Relaxed structures from a DFT study of an adlayer of SiH3 on Ni/Si-terminated NiSi(010) (axes b < a < c)

They can include metastable forms and reference structures, such as a clean host or a free molecule. Learned potentials proposed many of the starting structures, and made any amorphous part.

A slab (H30Ni40Si50), relaxed in rev-vdW-DF2 with the first 32 atoms held:
120
Lattice="11.2008 0 0 -5.6004 10.3126 0 0 0 22.5" pbc="T T F"
Ni 1.742 0.04 6
Ni 7.342 0.04 6
Si -0.473 0.931 6
Si 5.128 0.931 6
Ni 1.058 2.618 6
Ni 6.659 2.618 6
Si 3.273 3.509 6
Si 8.873 3.509 6
Ni 1.742 5.196 6
Ni 7.343 5.196 6
Si -0.473 6.087 6
Si 5.128 6.087 6
Ni 1.058 7.774 6
Ni 6.659 7.774 6
Si -2.328 8.666 6
Si 3.273 8.666 6
Si 2.328 1.647 7.682
Si 7.928 1.647 7.682
Ni -1.058 2.538 7.682
Ni 4.542 2.538 7.682
Si 0.473 4.225 7.682
Si 6.073 4.225 7.682
Ni -1.742 5.117 7.682
Ni 3.858 5.117 7.682
Si -3.273 6.803 7.682
Si 2.328 6.803 7.682
Ni -1.058 7.695 7.682
Ni 4.542 7.695 7.682
Si 0.473 9.382 7.682
Si 6.073 9.382 7.682
Ni -1.742 10.273 7.682
Ni 3.858 10.273 7.682
Si 5.156 0.96 9.316
Ni 1.033 2.624 9.35
Si 3.277 3.498 9.348
Ni 1.761 5.204 9.35
Ni 7.377 5.168 9.312
Si -0.47 6.065 9.35
Si 5.137 6.093 9.335
Si -2.367 8.671 9.301
Ni 1.707 0.066 9.354
Ni 7.35 0.058 9.377
Si 10.673 0.95 9.409
Ni 6.678 2.626 9.362
Si 8.923 3.486 9.401
Ni 1.056 7.792 9.389
Ni 6.641 7.804 9.435
Si 3.284 8.698 9.362
Ni -1.773 10.306 10.906
Si 2.326 1.71 11.02
Si 0.45 4.21 10.984
Si 6.069 4.223 10.981
Ni 3.888 5.09 11.003
Si -3.24 6.712 10.961
Si 2.385 6.846 11.018
Ni -1.091 7.655 10.975
Ni 4.54 7.714 11.041
Si 0.401 9.4 11.027
Si 7.938 1.664 11.07
Ni 4.55 2.543 11.084
Ni -1.704 5.065 11.11
Si 6.026 9.489 11.094
Ni -1.099 2.516 11.204
Ni 3.852 10.262 11.183
Si -2.486 8.689 12.401
Ni 1.838 5.212 12.478
Ni 7.37 5.176 12.54
Ni 6.668 7.775 12.494
Ni 7.269 0.053 12.639
Ni 1.787 0.165 12.646
Si 5.15 0.932 12.59
Ni 1.072 2.709 12.62
Si 5.168 6.086 12.609
Ni 0.992 7.801 12.561
Si -0.382 6.071 12.705
Si 3.154 8.615 12.745
Ni 6.689 2.628 12.761
Si 3.288 3.504 12.771
Si -0.417 0.918 12.864
Si 8.921 3.559 12.912
H -1.565 8.823 13.788
H 2.231 0.962 13.962
H 5.783 3.006 14.035
H 2.168 5.273 14.033
Si 3.649 0.12 14.133
H 0.427 3.004 14.098
H 7.501 5.105 14.149
Si 0.589 4.585 14.236
Si 5.917 4.606 14.212
H 2.102 10.12 14.171
Si 7.404 1.35 14.524
H -2.362 6.783 14.457
Si -3.704 7.432 14.607
Si 0.466 7.81 14.866
Si 3.836 7.996 14.924
H 8.732 1.617 15.125
H 3.75 6.517 15.113
Si 3.453 3.197 15.19
H 5.255 8.374 15.162
Si -0.176 0.6 15.255
Si -2.078 3.928 15.343
H -0.856 7.376 15.421
H -3.406 8.68 15.384
H 0.615 9.177 15.464
H -4.64 10.001 15.532
H 6.426 1.271 15.65
H 2.215 2.502 15.65
H 6.719 6.606 15.585
H 1.426 6.934 15.612
H -1.87 10.254 15.614
H 4.585 2.357 15.693
H 5.839 4.648 15.699
H 0.749 4.683 15.716
H -1.841 5.352 15.721
H 0.298 1.911 15.765
H 7.753 3.583 15.853
H 3.492 4.502 15.922
H 3.006 8.671 15.963
H 9.883 0.188 16.12
H -1.155 3.114 16.178

A slab (H30Ni40Si50), relaxed in rev-vdW-DF2 with the first 32 atoms held:
120
Lattice="11.2008 0 0 -5.6004 10.3126 0 0 0 22.5" pbc="T T F"
Ni 1.742 0.04 6
Ni 7.342 0.04 6
Si -0.473 0.931 6
Si 5.128 0.931 6
Ni 1.058 2.618 6
Ni 6.659 2.618 6
Si 3.273 3.509 6
Si 8.873 3.509 6
Ni 1.742 5.196 6
Ni 7.343 5.196 6
Si -0.473 6.087 6
Si 5.128 6.087 6
Ni 1.058 7.774 6
Ni 6.659 7.774 6
Si -2.328 8.666 6
Si 3.273 8.666 6
Si 2.328 1.647 7.682
Si 7.928 1.647 7.682
Ni -1.058 2.538 7.682
Ni 4.542 2.538 7.682
Si 0.473 4.225 7.682
Si 6.073 4.225 7.682
Ni -1.742 5.117 7.682
Ni 3.858 5.117 7.682
Si -3.273 6.803 7.682
Si 2.328 6.803 7.682
Ni -1.058 7.695 7.682
Ni 4.542 7.695 7.682
Si 0.473 9.382 7.682
Si 6.073 9.382 7.682
Ni -1.742 10.273 7.682
Ni 3.858 10.273 7.682
Ni 1.775 0.031 9.347
Si -0.451 0.943 9.336
Si 5.147 0.882 9.33
Si 3.209 3.528 9.29
Ni 7.368 5.222 9.346
Si 5.154 6.126 9.319
Ni 1.027 7.755 9.336
Si 3.274 8.661 9.343
Ni 7.356 0.04 9.382
Ni 6.667 2.628 9.355
Ni 1.044 2.652 9.384
Si 8.898 3.545 9.364
Ni 1.696 5.226 9.364
Si -0.56 6.108 9.425
Ni 6.688 7.799 9.425
Si -2.281 8.64 9.411
Ni 4.543 2.509 10.847
Ni 3.835 5.137 10.947
Si 2.351 1.618 11.029
Si 7.999 1.718 10.996
Si 6.023 4.277 10.952
Si 2.344 6.847 10.999
Ni 4.524 7.712 11.049
Si 0.457 9.284 10.98
Si 6.073 9.43 11.044
Ni 3.9 10.262 11.002
Ni -1.046 2.563 11.057
Si 0.438 4.319 11.089
Si -3.263 6.772 11.1
Ni -1.73 10.223 11.096
Ni -1.765 5.093 11.21
Ni -1.102 7.664 11.267
Ni 7.453 0.042 12.421
Si 3.227 3.518 12.444
Ni 6.571 2.637 12.529
Ni 1.709 0.106 12.638
Si 5.215 0.794 12.642
Ni 1.059 2.702 12.574
Ni 6.616 7.787 12.602
Si -0.495 0.955 12.651
Ni 7.187 5.168 12.707
Si 4.995 6.194 12.7
Ni 1.182 7.796 12.691
Si 8.787 3.429 12.757
Ni 1.794 5.222 12.845
Si 3.422 8.73 12.822
Si -0.46 6.098 12.86
Si -2.408 8.726 12.93
H 6.361 3.883 13.514
H 1.854 6.636 13.588
H 4.04 1.391 13.783
H 7.834 0.077 13.969
Si 4.816 2.776 13.97
H 0.349 2.837 14.061
H 2.078 0.494 14.181
H 7.836 5.478 14.237
H 0.611 8.205 14.226
Si 0.673 9.781 14.259
Si 3.471 5.631 14.433
Si 0.515 0.301 14.636
Si 1.57 3.724 14.634
Si 6.744 6.592 14.591
Si 8.703 2.793 15.073
H 7.902 1.549 15.213
H 2.571 2.772 15.211
Si -0.848 6.046 15.207
H 6.052 9.234 15.168
Si 3.674 8.821 15.255
Si -1.93 9.348 15.296
H 5.035 2.695 15.449
H 4.032 4.584 15.352
H 5.772 5.822 15.435
H 3.838 0.509 15.496
H 2.993 6.609 15.453
H -3.787 7.417 15.622
H -1.139 4.7 15.75
H -1.988 6.872 15.663
H 0.823 10.249 15.667
H 3.932 10.242 15.678
H 0.557 1.272 15.768
H -1.223 2.567 15.814
H 7.905 3.844 15.775
H 0.911 4.288 15.844
H 2.33 8.502 15.836
H 0.388 6.57 15.865
H 4.673 7.971 15.964
H -0.831 8.726 16.1
H -3.179 9.053 16.063

A slab (H33Ni40Si51), relaxed in rev-vdW-DF2 with the first 32 atoms held:
124
Lattice="11.2008 0 0 -5.6004 10.3126 0 0 0 22.5" pbc="T T F"
Ni 1.742 0.04 6
Ni 7.342 0.04 6
Si -0.473 0.931 6
Si 5.128 0.931 6
Ni 1.058 2.618 6
Ni 6.659 2.618 6
Si 3.273 3.509 6
Si 8.873 3.509 6
Ni 1.742 5.196 6
Ni 7.343 5.196 6
Si -0.473 6.087 6
Si 5.128 6.087 6
Ni 1.058 7.774 6
Ni 6.659 7.774 6
Si -2.328 8.666 6
Si 3.273 8.666 6
Si 2.328 1.647 7.682
Si 7.928 1.647 7.682
Ni -1.058 2.538 7.682
Ni 4.542 2.538 7.682
Si 0.473 4.225 7.682
Si 6.073 4.225 7.682
Ni -1.742 5.117 7.682
Ni 3.858 5.117 7.682
Si -3.273 6.803 7.682
Si 2.328 6.803 7.682
Ni -1.058 7.695 7.682
Ni 4.542 7.695 7.682
Si 0.473 9.382 7.682
Si 6.073 9.382 7.682
Ni -1.742 10.273 7.682
Ni 3.858 10.273 7.682
Si 5.183 0.945 9.266
Si 3.188 3.533 9.277
Si 5.105 6.124 9.341
Ni 1.074 7.773 9.291
Ni 6.641 7.763 9.326
Ni 1.746 0.034 9.391
Si -0.473 0.916 9.35
Ni 1.036 2.637 9.378
Ni 6.699 2.641 9.361
Si 8.906 3.549 9.373
Ni 1.692 5.24 9.367
Ni 7.344 5.214 9.38
Si -0.559 6.182 9.427
Si -2.315 8.609 9.419
Si 3.31 8.67 9.386
Ni 7.352 0.041 9.503
Ni 4.53 2.561 10.877
Ni -1.735 10.31 10.876
Ni -0.979 2.516 11.039
Si 0.401 4.289 11.021
Si 6.019 4.25 10.979
Ni 3.809 5.118 10.964
Si 2.309 6.853 11.021
Si 0.335 9.177 10.959
Si 6.055 9.278 10.96
Si 2.287 1.712 11.09
Si 8.034 1.742 11.071
Ni -1.788 5.19 11.145
Si -3.403 6.806 11.08
Ni 3.93 10.245 11.119
Ni 4.499 7.686 11.179
Ni -1.348 7.768 11.478
Si 5.333 0.96 12.279
Ni 1.743 10.308 12.316
Ni -3.719 10.211 12.428
Si 3.153 3.522 12.524
Si 8.814 3.578 12.641
Ni 1.672 5.241 12.644
Si -0.298 0.813 12.679
Ni 7.175 5.199 12.723
Si 4.909 6.062 12.729
Ni 1.095 7.773 12.673
Ni 6.691 2.668 12.849
Si -0.53 6.129 12.853
Ni 6.596 7.657 12.88
Ni 0.991 2.705 12.963
Si 3.278 8.749 12.953
H 6.167 4.096 13.393
Si -2.456 8.533 13.4
H -2.495 10.261 13.389
H 0.74 4.226 13.48
H 4.287 1.251 13.831
H 9.711 1.204 13.852
H 5.515 8.189 13.93
Si 4.741 2.744 14.003
H 1.883 5.943 14.062
Si -0.934 2.668 14.175
H 0.671 7.885 14.247
Si 0.847 9.485 14.158
Si -4.925 9.57 14.174
H -0.596 9.883 14.237
H 7.893 5.23 14.341
Si 3.393 5.722 14.512
Si 6.826 6.312 14.771
Si 7.157 2.199 15.125
Si 1.556 2.427 15.241
Si -0.753 5.84 15.22
H 3.472 4.479 15.321
H 8.383 1.405 15.384
H 5.699 5.583 15.445
Si 3.754 8.877 15.44
H 3.011 2.201 15.479
H 4.815 3.082 15.455
H 1.413 9.769 15.489
H -1.073 4.446 15.638
H 3.223 6.722 15.603
H -4.388 9.517 15.556
H -0.991 2.484 15.657
H 4.089 10.309 15.745
H 7.305 3.513 15.838
H 0.56 6.187 15.845
Si -1.929 9.026 15.778
H 3.615 0.206 15.866
H 6.12 1.429 15.896
H -1.801 6.617 15.929
H -3.769 7.06 15.896
H 0.92 1.274 15.952
H 4.924 8.089 15.954
H 1.207 3.637 16.051
H -0.556 8.624 16.213
H 2.655 8.495 16.382
H -2.85 8.496 16.833

A slab (H33Ni40Si51), relaxed in rev-vdW-DF2 with the first 32 atoms held:
124
Lattice="11.2008 0 0 -5.6004 10.3126 0 0 0 22.5" pbc="T T F"
Ni 1.742 0.04 6
Ni 7.342 0.04 6
Si -0.473 0.931 6
Si 5.128 0.931 6
Ni 1.058 2.618 6
Ni 6.659 2.618 6
Si 3.273 3.509 6
Si 8.873 3.509 6
Ni 1.742 5.196 6
Ni 7.343 5.196 6
Si -0.473 6.087 6
Si 5.128 6.087 6
Ni 1.058 7.774 6
Ni 6.659 7.774 6
Si -2.328 8.666 6
Si 3.273 8.666 6
Si 2.328 1.647 7.682
Si 7.928 1.647 7.682
Ni -1.058 2.538 7.682
Ni 4.542 2.538 7.682
Si 0.473 4.225 7.682
Si 6.073 4.225 7.682
Ni -1.742 5.117 7.682
Ni 3.858 5.117 7.682
Si -3.273 6.803 7.682
Si 2.328 6.803 7.682
Ni -1.058 7.695 7.682
Ni 4.542 7.695 7.682
Si 0.473 9.382 7.682
Si 6.073 9.382 7.682
Ni -1.742 10.273 7.682
Ni 3.858 10.273 7.682
Si 5.13 0.906 9.338
Si -0.418 0.953 9.285
Si 3.257 3.485 9.336
Si 8.844 3.557 9.33
Ni 1.027 7.766 9.306
Ni 6.677 7.784 9.335
Ni 1.763 0.039 9.411
Ni 7.35 0.048 9.391
Ni 1.08 2.643 9.4
Ni 6.655 2.629 9.366
Ni 1.72 5.198 9.35
Ni 7.327 5.238 9.391
Si -0.535 6.124 9.392
Si 5.109 6.165 9.363
Si 3.288 8.639 9.387
Si -2.296 8.652 9.392
Ni 9.487 0 10.886
Ni 3.816 5.122 10.947
Ni 4.588 2.462 10.998
Ni -1.044 2.58 10.964
Si 6.008 4.236 10.989
Si 0.425 4.285 11.043
Si 2.296 6.823 10.952
Si 0.462 9.276 10.962
Si 6.029 9.266 10.974
Si 2.333 1.676 11.138
Si 7.96 1.729 11.058
Ni -1.795 5.165 11.123
Si -3.346 6.85 11.106
Ni -1.743 10.226 11.108
Ni -1.147 7.711 11.229
Ni 4.383 7.754 11.316
Ni 1.836 10.285 12.449
Si -0.398 1.002 12.473
Si 3.199 3.538 12.534
Ni 1.657 0.009 12.591
Si 5.26 0.783 12.639
Si 8.81 3.56 12.657
Ni 7.195 5.208 12.727
Ni 1.724 5.256 12.662
Si 4.961 6.041 12.706
Ni 1.202 7.767 12.7
Ni 6.664 2.613 12.845
Si -0.491 6.132 12.763
Ni 6.625 7.692 12.897
Ni 1.056 2.72 13.003
Si -2.364 8.742 12.999
Si 3.387 8.836 13.321
H 6.222 4.066 13.395
H 8.478 0.135 13.593
H 1.025 4.204 13.633
H 1.944 6.453 13.692
H 2.558 0.129 13.836
H 9.841 1.271 13.809
Si 5.637 9.466 13.948
H 4.252 1.328 14.056
Si 4.761 2.816 14.067
H 0.343 7.913 14.089
Si 0.53 9.489 14.122
Si -0.857 2.793 14.236
H 7.976 5.173 14.205
Si 3.348 5.623 14.39
H 6.091 7.793 14.385
Si 6.961 6.29 14.778
Si 7.214 2.208 15.108
Si -0.59 5.766 15.129
H 8.401 1.349 15.324
Si 1.599 2.295 15.296
H -0.332 4.293 15.279
H 3.319 4.48 15.351
H 3.165 6.704 15.402
Si -2.028 9.099 15.381
H 5.799 9.784 15.395
H 3.062 2.114 15.512
H 4.887 3.23 15.498
H 5.834 5.651 15.527
H 1.083 9.708 15.485
H 4.14 0.131 15.726
H -1.034 2.425 15.679
H 7.464 3.528 15.786
H 0.615 6.362 15.783
H -3.403 6.928 15.818
H 6.169 1.521 15.943
Si 3.378 8.687 15.855
H 0.995 1.102 15.954
H -1.76 5.895 16.032
H -3.393 9.094 15.996
H -1.191 8.119 16.148
H 1.259 3.461 16.176
H 3.513 10.126 16.265
H 4.621 8.018 16.36
H 2.215 8.118 16.607
